Relaxed structures from a DFT study of interstitial Ta at the Frank partial of interstitial type in Si (Fd-3m)

They can include metastable forms and reference structures, such as a clean host or a free molecule. Learned potentials proposed many of the starting structures, and made any amorphous part.

The defect in the dipole's cell (Si624Ta, charge +1), relaxed in r2SCAN:
625
Lattice="20.0514 -20.3168 -0.0005 20.2121 20.3168 -0.0013 0 0 15.3992" pbc="T T T"
Si 25.353 -12.412 0.02
Si 18.653 -9.754 0.021
Si 14.123 -9.15 0.008
Si 20.902 -9.01 0.038
Si 14.138 -6.761 0.045
Ta 29.797 -1.878 0.001
Si 25.564 6.8 0.039
Si 18.798 9.019 0.036
Si 25.581 9.192 0.001
Si 21.045 9.772 0.016
Si 14.332 12.395 0.022
Si 25.362 -10.072 0.055
Si 27.647 -9.559 0.1
Si 27.629 -7.178 0.112
Si 29.938 -6.806 0.136
Si 20.928 -6.659 0.074
Si 23.209 -5.976 0.088
Si 16.375 -5.894 0.066
Si 29.881 -4.489 0.106
Si 23.255 -3.597 0.118
Si 16.387 -3.516 0.115
Si 25.547 -2.895 0.128
Si 11.8 -2.811 0.121
Si 18.667 -2.737 0.121
Si 21.045 2.751 0.119
Si 27.937 2.881 0.128
Si 23.324 3.536 0.109
Si 16.456 3.599 0.134
Si 23.333 5.917 0.06
Si 16.499 5.975 0.095
Si 9.778 6.546 0.129
Si 18.776 6.668 0.073
Si 12.046 7.115 0.114
Si 12.047 9.49 0.095
Si 14.323 10.048 0.056
Si 25.557 -0.471 0.222
Si 18.72 -0.366 0.183
Si 20.997 0.378 0.179
Si 14.17 2.884 0.163
Si 9.758 4.151 0.175
Si 14.178 0.466 0.276
Si 11.915 -0.299 0.427
Si 27.814 0.359 0.399
Si 8.29 -1.338 1.475
Si 6.001 -1.136 1.601
Si 31.479 1.548 1.648
Si 33.686 -1.115 1.691
Si 5.944 1.124 1.659
Si 33.732 1.156 1.67
Si 3.834 1.951 1.746
Si 37.799 1.985 1.748
Si 22.069 18.35 1.738
Si 19.733 -19.147 1.759
Si 17.56 -15.989 1.849
Si 6.379 -4.76 1.844
Si 8.499 -3.631 1.843
Si 35.808 -1.94 1.76
Si 22.118 16.009 1.837
Si 19.92 19.158 1.759
Si 24.114 -16.068 1.875
Si 19.756 -15.202 1.863
Si 26.439 -13.265 1.945
Si 13.104 -13.149 1.882
Si 19.755 -12.871 1.903
Si 15.286 -12.2 1.898
Si 21.99 -12.148 1.922
Si 15.285 -9.849 1.931
Si 10.812 -9.557 1.898
Si 17.513 -9.006 1.949
Si 10.856 -7.181 1.892
Si 33.283 -4.723 1.896
Si 35.59 -4.243 1.86
Si 31.23 3.814 1.898
Si 6.359 4.728 1.901
Si 33.356 4.856 1.862
Si 28.842 7.241 1.897
Si 22.195 9.034 1.943
Si 28.888 9.617 1.895
Si 24.422 9.896 1.924
Si 17.7 12.153 1.918
Si 24.428 12.252 1.887
Si 19.933 12.884 1.897
Si 26.609 13.232 1.868
Si 13.249 13.255 1.946
Si 19.923 15.216 1.855
Si 28.74 -10.466 2.031
Si 22.01 -9.813 1.961
Si 24.286 -9.193 1.983
Si 24.305 -6.828 2.013
Si 17.528 -6.647 1.987
Si 26.586 -6.218 2.044
Si 12.98 -6.024 1.973
Si 19.791 -5.877 2.002
Si 12.969 -3.591 2.036
Si 19.823 -3.514 2.039
Si 15.232 -2.737 2.047
Si 24.489 2.751 2.033
Si 19.891 3.529 2.04
Si 26.742 3.633 2.034
Si 19.92 5.893 2
Si 26.725 6.072 1.968
Si 13.113 6.188 2.043
Si 22.181 6.672 1.981
Si 15.39 6.819 2.017
Si 8.693 7.474 2.041
Si 15.411 9.183 1.983
Si 17.684 9.817 1.958
Si 10.968 10.369 2.041
Si 31.026 -7.59 2.075
Si 26.567 -3.803 2.08
Si 28.837 -3.215 2.103
Si 22.114 -2.787 2.05
Si 22.156 -0.411 2.1
Si 24.435 0.35 2.136
Si 17.578 0.42 2.116
Si 17.602 2.796 2.06
Si 10.793 3.146 2.135
Si 13.074 3.785 2.079
Si 15.311 -0.344 2.172
Si 28.967 -0.729 2.326
Si 10.873 0.711 2.428
Si 8.818 -0.071 3.338
Si 30.894 0.172 3.413
Si 5.02 -1.924 3.548
Si 32.506 -1.557 3.628
Si 7.142 1.591 3.58
Si 34.693 1.962 3.607
Si 20.745 -18.344 3.691
Si 2.863 -1.159 3.654
Si 36.826 -1.142 3.681
Si 2.831 1.153 3.671
Si 36.832 1.173 3.681
Si 18.912 18.353 3.69
Si 20.828 -16.002 3.784
Si 23.046 -15.268 3.802
Si 16.481 -15.214 3.784
Si 23.077 -12.955 3.844
Si 16.44 -12.892 3.82
Si 18.652 -12.092 3.834
Si 11.959 -10.208 3.826
Si 9.706 -6.53 3.807
Si 5.173 -4.212 3.758
Si 9.723 -4.143 3.792
Si 32.229 -3.855 3.821
Si 7.442 3.873 3.823
Si 29.969 4.232 3.829
Si 34.527 4.253 3.78
Si 29.984 6.611 3.824
Si 32.13 7.749 3.81
Si 27.738 10.266 3.821
Si 21.047 12.113 3.825
Si 27.781 12.629 3.799
Si 23.257 12.925 3.807
Si 16.611 12.957 3.841
Si 23.217 15.246 3.767
Si 16.62 15.273 3.79
Si 18.84 16.011 3.773
Si 25.357 -12.403 3.87
Si 25.372 -10.06 3.905
Si 18.655 -9.752 3.872
Si 27.657 -9.539 3.948
Si 14.123 -9.15 3.86
Si 20.903 -9.009 3.889
Si 14.138 -6.761 3.896
Si 20.926 -6.658 3.925
Si 23.205 -5.973 3.943
Si 16.375 -5.894 3.916
Si 27.928 2.84 3.949
Si 23.334 5.915 3.908
Si 16.499 5.974 3.944
Si 18.776 6.667 3.922
Si 25.564 6.8 3.889
Si 18.799 9.019 3.884
Si 25.58 9.193 3.852
Si 21.045 9.773 3.864
Si 14.323 10.048 3.905
Si 14.336 12.395 3.871
Si 27.652 -7.157 3.963
Si 29.919 -6.598 3.968
Si 29.932 -4.2 3.976
Si 23.234 -3.595 3.983
Si 16.389 -3.516 3.964
Si 25.513 -2.89 4.014
Si 11.799 -2.811 3.971
Si 18.668 -2.737 3.969
Si 18.726 -0.366 4.029
Si 21.008 0.377 4.019
Si 21.048 2.75 3.965
Si 14.171 2.882 4.011
Si 23.327 3.532 3.952
Si 16.456 3.598 3.982
Si 9.756 4.15 4.026
Si 9.779 6.544 3.981
Si 12.048 7.107 3.971
Si 12.049 9.48 3.961
Si 25.574 -0.468 4.082
Si 14.178 0.464 4.124
Si 27.866 0.285 4.205
Si 11.914 -0.3 4.276
Si 8.284 -1.338 5.325
Si 31.412 1.415 5.387
Si 5.995 -1.137 5.453
Si 33.735 -1.1 5.541
Si 5.94 1.124 5.51
Si 33.693 1.163 5.494
Si 19.749 -19.149 5.622
Si 35.838 -1.944 5.611
Si 3.828 1.952 5.599
Si 37.821 1.985 5.617
Si 22.072 18.349 5.59
Si 19.924 19.157 5.613
Si 24.114 -16.067 5.725
Si 17.568 -15.99 5.703
Si 19.761 -15.201 5.715
Si 13.091 -13.18 5.729
Si 15.274 -12.215 5.748
Si 10.81 -9.556 5.749
Si 10.856 -7.18 5.742
Si 6.377 -4.759 5.694
Si 33.318 -4.731 5.743
Si 35.613 -4.245 5.718
Si 8.497 -3.63 5.693
Si 31.205 3.706 5.719
Si 33.324 4.815 5.709
Si 28.884 9.621 5.75
Si 24.425 12.256 5.737
Si 19.936 12.884 5.747
Si 26.607 13.234 5.718
Si 19.924 15.215 5.702
Si 22.118 16.008 5.686
Si 26.441 -13.261 5.794
Si 19.758 -12.87 5.755
Si 21.992 -12.146 5.773
Si 15.279 -9.86 5.781
Si 22.013 -9.811 5.811
Si 24.288 -9.189 5.832
Si 17.508 -9.011 5.8
Si 17.524 -6.651 5.838
Si 12.98 -6.024 5.824
Si 6.359 4.731 5.75
Si 19.919 5.893 5.849
Si 26.726 6.058 5.812
Si 22.179 6.672 5.828
Si 28.834 7.248 5.753
Si 22.194 9.035 5.792
Si 15.414 9.182 5.831
Si 17.686 9.816 5.807
Si 24.418 9.9 5.771
Si 17.704 12.152 5.767
Si 13.249 13.257 5.792
Si 28.742 -10.457 5.876
Si 31.005 -7.52 5.877
Si 24.309 -6.825 5.863
Si 26.59 -6.212 5.887
Si 19.786 -5.88 5.853
Si 26.623 -3.803 5.914
Si 12.969 -3.59 5.886
Si 19.813 -3.516 5.894
Si 28.902 -3.168 5.941
Si 22.098 -2.787 5.908
Si 15.232 -2.737 5.896
Si 22.151 -0.41 5.948
Si 17.602 2.796 5.909
Si 24.482 2.752 5.883
Si 19.889 3.529 5.886
Si 26.742 3.612 5.866
Si 13.076 3.778 5.929
Si 13.117 6.178 5.894
Si 15.391 6.818 5.866
Si 8.695 7.481 5.889
Si 10.959 10.418 5.873
Si 15.311 -0.344 6.02
Si 17.579 0.42 5.961
Si 24.428 0.354 5.984
Si 10.793 3.144 5.984
Si 28.851 -0.724 6.236
Si 10.874 0.709 6.276
Si 8.819 -0.071 7.186
Si 30.867 0.092 7.212
Si 5.016 -1.924 7.402
Si 7.145 1.591 7.427
Si 34.651 1.951 7.444
Si 32.532 -1.578 7.457
Si 2.858 -1.161 7.511
Si 36.831 -1.141 7.539
Si 2.833 1.151 7.529
Si 36.802 1.173 7.525
Si 18.915 18.354 7.546
Si 20.748 -18.345 7.555
Si 20.831 -16.003 7.636
Si 16.473 -15.22 7.632
Si 5.17 -4.212 7.61
Si 9.723 -4.141 7.641
Si 34.518 4.243 7.623
Si 27.779 12.633 7.649
Si 23.214 15.245 7.619
Si 16.639 15.269 7.642
Si 18.852 16.011 7.626
Si 23.048 -15.267 7.653
Si 23.079 -12.954 7.694
Si 16.436 -12.898 7.668
Si 25.358 -12.401 7.719
Si 18.648 -12.096 7.683
Si 11.957 -10.216 7.674
Si 18.652 -9.755 7.721
Si 14.12 -9.155 7.709
Si 20.901 -9.01 7.738
Si 14.136 -6.765 7.745
Si 9.705 -6.528 7.656
Si 32.244 -3.87 7.665
Si 7.443 3.874 7.671
Si 29.965 4.197 7.653
Si 29.988 6.586 7.662
Si 25.559 6.803 7.727
Si 32.126 7.739 7.655
Si 18.799 9.02 7.736
Si 25.578 9.195 7.696
Si 21.045 9.773 7.715
Si 27.734 10.273 7.671
Si 21.046 12.114 7.677
Si 14.339 12.391 7.714
Si 23.257 12.925 7.66
Si 16.614 12.955 7.689
Si 25.374 -10.058 7.754
Si 27.659 -9.536 7.796
Si 27.656 -7.154 7.806
Si 20.925 -6.66 7.774
Si 29.921 -6.582 7.809
Si 23.204 -5.975 7.791
Si 16.373 -5.896 7.767
Si 29.935 -4.181 7.834
Si 23.245 -3.598 7.825
Si 16.384 -3.517 7.816
Si 25.531 -2.892 7.846
Si 11.8 -2.81 7.821
Si 18.662 -2.738 7.822
Si 21.041 2.751 7.814
Si 27.905 2.838 7.804
Si 23.317 3.536 7.798
Si 16.457 3.6 7.833
Si 23.329 5.918 7.756
Si 16.499 5.976 7.795
Si 9.779 6.545 7.827
Si 18.777 6.668 7.772
Si 12.047 7.113 7.808
Si 12.048 9.488 7.783
Si 14.324 10.046 7.752
Si 25.53 -0.467 7.946
Si 18.719 -0.367 7.876
Si 20.997 0.379 7.864
Si 14.172 2.881 7.862
Si 9.757 4.151 7.874
Si 14.181 0.464 7.974
Si 11.916 -0.299 8.125
Si 27.788 0.305 8.078
Si 8.289 -1.338 9.174
Si 31.369 1.365 9.211
Si 6.001 -1.136 9.302
Si 33.657 1.154 9.34
Si 33.718 -1.109 9.394
Si 5.948 1.124 9.361
Si 3.838 1.951 9.45
Si 22.061 18.35 9.448
Si 19.724 -19.149 9.475
Si 6.376 -4.759 9.544
Si 8.498 -3.631 9.543
Si 35.825 -1.946 9.463
Si 37.787 1.98 9.468
Si 31.193 3.67 9.548
Si 22.117 16.009 9.541
Si 19.909 19.157 9.476
Si 24.116 -16.067 9.575
Si 17.561 -15.994 9.551
Si 19.756 -15.205 9.564
Si 26.441 -13.264 9.642
Si 13.084 -13.191 9.576
Si 19.754 -12.873 9.603
Si 15.268 -12.222 9.595
Si 21.989 -12.149 9.621
Si 15.276 -9.865 9.63
Si 10.809 -9.557 9.595
Si 17.505 -9.015 9.648
Si 10.855 -7.181 9.59
Si 33.336 -4.743 9.583
Si 35.624 -4.25 9.565
Si 6.36 4.73 9.599
Si 33.311 4.8 9.551
Si 28.836 7.242 9.588
Si 22.194 9.034 9.643
Si 28.884 9.617 9.593
Si 24.421 9.894 9.623
Si 17.701 12.154 9.62
Si 24.427 12.252 9.588
Si 19.933 12.885 9.599
Si 13.254 13.246 9.637
Si 26.607 13.235 9.57
Si 19.923 15.216 9.559
Si 28.742 -10.462 9.721
Si 22.011 -9.814 9.659
Si 24.286 -9.192 9.68
Si 31.017 -7.561 9.692
Si 24.306 -6.829 9.711
Si 17.522 -6.654 9.687
Si 26.587 -6.22 9.732
Si 12.979 -6.025 9.673
Si 19.785 -5.882 9.702
Si 12.968 -3.591 9.736
Si 19.816 -3.519 9.741
Si 15.23 -2.737 9.748
Si 24.466 2.758 9.73
Si 19.89 3.529 9.739
Si 26.714 3.646 9.697
Si 19.92 5.893 9.7
Si 26.715 6.076 9.655
Si 13.115 6.187 9.738
Si 22.18 6.672 9.68
Si 15.391 6.822 9.717
Si 8.694 7.478 9.737
Si 15.411 9.188 9.683
Si 17.684 9.818 9.658
Si 10.965 10.392 9.704
Si 26.618 -3.81 9.757
Si 28.896 -3.183 9.795
Si 22.105 -2.79 9.754
Si 22.12 -0.412 9.8
Si 17.579 0.42 9.812
Si 24.379 0.358 9.829
Si 17.602 2.796 9.76
Si 10.794 3.146 9.834
Si 13.075 3.784 9.777
Si 15.312 -0.344 9.871
Si 28.812 -0.724 10.085
Si 10.877 0.711 10.126
Si 8.823 -0.071 11.036
Si 30.824 0.07 11.064
Si 5.021 -1.924 11.25
Si 32.485 -1.594 11.294
Si 7.15 1.592 11.279
Si 34.605 1.947 11.301
Si 20.749 -18.345 11.395
Si 2.865 -1.16 11.358
Si 36.788 -1.144 11.406
Si 2.835 1.152 11.373
Si 36.766 1.171 11.383
Si 18.885 18.356 11.408
Si 20.828 -16.004 11.484
Si 23.045 -15.27 11.502
Si 16.47 -15.222 11.478
Si 23.075 -12.958 11.543
Si 16.432 -12.9 11.516
Si 18.646 -12.097 11.531
Si 11.957 -10.213 11.521
Si 9.706 -6.53 11.505
Si 5.172 -4.212 11.46
Si 9.723 -4.143 11.491
Si 32.248 -3.893 11.497
Si 7.444 3.875 11.521
Si 29.969 4.208 11.484
Si 34.511 4.244 11.466
Si 29.987 6.594 11.503
Si 32.126 7.742 11.501
Si 27.737 10.266 11.519
Si 21.046 12.113 11.527
Si 27.781 12.628 11.498
Si 23.257 12.923 11.509
Si 16.61 12.959 11.543
Si 23.216 15.244 11.469
Si 16.627 15.275 11.503
Si 18.843 16.013 11.482
Si 25.355 -12.409 11.568
Si 25.368 -10.068 11.601
Si 18.651 -9.757 11.57
Si 27.652 -9.549 11.643
Si 14.12 -9.154 11.557
Si 20.9 -9.012 11.587
Si 27.649 -7.172 11.649
Si 14.137 -6.764 11.594
Si 20.925 -6.66 11.623
Si 29.928 -6.667 11.613
Si 23.206 -5.978 11.64
Si 16.373 -5.896 11.616
Si 29.966 -4.31 11.605
Si 27.878 2.9 11.629
Si 23.332 5.918 11.61
Si 16.499 5.976 11.644
Si 18.777 6.668 11.623
Si 25.564 6.797 11.587
Si 18.798 9.019 11.586
Si 25.58 9.19 11.552
Si 12.048 9.488 11.632
Si 21.045 9.772 11.565
Si 14.322 10.054 11.608
Si 14.332 12.403 11.573
Si 23.248 -3.599 11.676
Si 16.386 -3.518 11.664
Si 25.537 -2.893 11.692
Si 11.799 -2.81 11.67
Si 18.665 -2.738 11.67
Si 18.716 -0.366 11.731
Si 20.991 0.379 11.724
Si 21.043 2.751 11.669
Si 14.171 2.884 11.712
Si 23.321 3.537 11.656
Si 16.456 3.599 11.683
Si 9.758 4.152 11.724
Si 9.779 6.546 11.677
Si 12.048 7.113 11.659
Si 25.477 -0.465 11.785
Si 27.687 0.412 11.82
Si 14.18 0.466 11.824
Si 11.917 -0.299 11.975
Si 8.291 -1.338 13.024
Si 31.29 1.406 13.057
Si 6.003 -1.136 13.151
Si 5.947 1.124 13.209
Si 33.599 1.156 13.204
Si 19.733 -19.149 13.314
Si 35.759 -1.933 13.334
Si 33.622 -1.113 13.251
Si 3.836 1.952 13.296
Si 37.799 1.983 13.301
Si 22.068 18.348 13.291
Si 19.919 19.158 13.315
Si 24.115 -16.067 13.424
Si 17.559 -15.992 13.398
Si 19.755 -15.204 13.412
Si 13.086 -13.176 13.425
Si 15.272 -12.215 13.444
Si 10.811 -9.558 13.445
Si 10.856 -7.182 13.44
Si 6.378 -4.76 13.394
Si 35.599 -4.241 13.426
Si 8.499 -3.631 13.393
Si 31.197 3.716 13.394
Si 6.36 4.729 13.45
Si 33.321 4.819 13.395
Si 28.842 7.237 13.441
Si 28.887 9.614 13.443
Si 24.427 12.253 13.437
Si 19.933 12.884 13.448
Si 26.609 13.232 13.418
Si 19.923 15.216 13.408
Si 22.118 16.008 13.389
Si 26.44 -13.264 13.492
Si 19.753 -12.874 13.452
Si 21.987 -12.152 13.471
Si 15.278 -9.86 13.479
Si 22.007 -9.818 13.509
Si 24.283 -9.202 13.529
Si 17.508 -9.012 13.498
Si 31.017 -7.569 13.539
Si 17.524 -6.652 13.537
Si 12.98 -6.024 13.522
Si 33.297 -4.708 13.455
Si 26.726 6.065 13.519
Si 22.18 6.672 13.532
Si 22.195 9.034 13.493
Si 15.411 9.184 13.532
Si 17.684 9.816 13.508
Si 24.421 9.896 13.473
Si 17.701 12.153 13.469
Si 13.246 13.267 13.503
Si 28.739 -10.463 13.573
Si 24.304 -6.841 13.56
Si 26.585 -6.232 13.577
Si 19.787 -5.881 13.552
Si 26.638 -3.829 13.596
Si 12.969 -3.591 13.585
Si 19.818 -3.518 13.59
Si 28.978 -3.502 13.57
Si 22.106 -2.788 13.602
Si 15.232 -2.736 13.597
Si 17.601 2.796 13.611
Si 24.48 2.756 13.59
Si 19.89 3.529 13.59
Si 26.741 3.623 13.582
Si 13.075 3.785 13.628
Si 19.919 5.893 13.551
Si 13.114 6.188 13.59
Si 15.391 6.82 13.566
Si 8.693 7.476 13.588
Si 10.965 10.383 13.562
Si 22.128 -0.411 13.657
Si 15.31 -0.343 13.723
Si 17.578 0.421 13.666
Si 24.392 0.359 13.7
Si 10.793 3.147 13.684
Si 28.834 -0.4 13.763
Si 10.876 0.712 13.976
Si 8.822 -0.071 14.886
Si 5.023 -1.924 15.098
Si 30.854 0.405 15.095
Si 7.147 1.592 15.128
Si 34.626 1.954 15.129
Si 20.749 -18.345 15.24
Si 32.399 -1.541 15.191
Si 2.866 -1.16 15.204
Si 36.808 -1.138 15.235
Si 2.834 1.152 15.22
Si 36.785 1.177 15.211
Si 18.897 18.356 15.241
Si 20.827 -16.004 15.333
Si 16.47 -15.22 15.328
Si 5.173 -4.213 15.309
Si 9.724 -4.143 15.341
Si 34.509 4.249 15.315
Si 27.782 12.627 15.347
Si 23.217 15.244 15.319
Si 16.625 15.273 15.347
Si 18.842 16.013 15.328
Si 23.045 -15.271 15.352
Si 23.073 -12.959 15.393
Si 16.434 -12.896 15.366
Si 18.648 -12.095 15.381
Si 11.959 -10.208 15.372
Si 9.706 -6.531 15.355
Si 32.147 -3.868 15.376
Si 7.444 3.874 15.371
Si 30.003 4.218 15.362
Si 29.995 6.602 15.361
Si 32.134 7.749 15.356
Si 27.739 10.265 15.369
Si 21.047 12.113 15.376
Si 23.258 12.923 15.359
Si 16.608 12.958 15.39
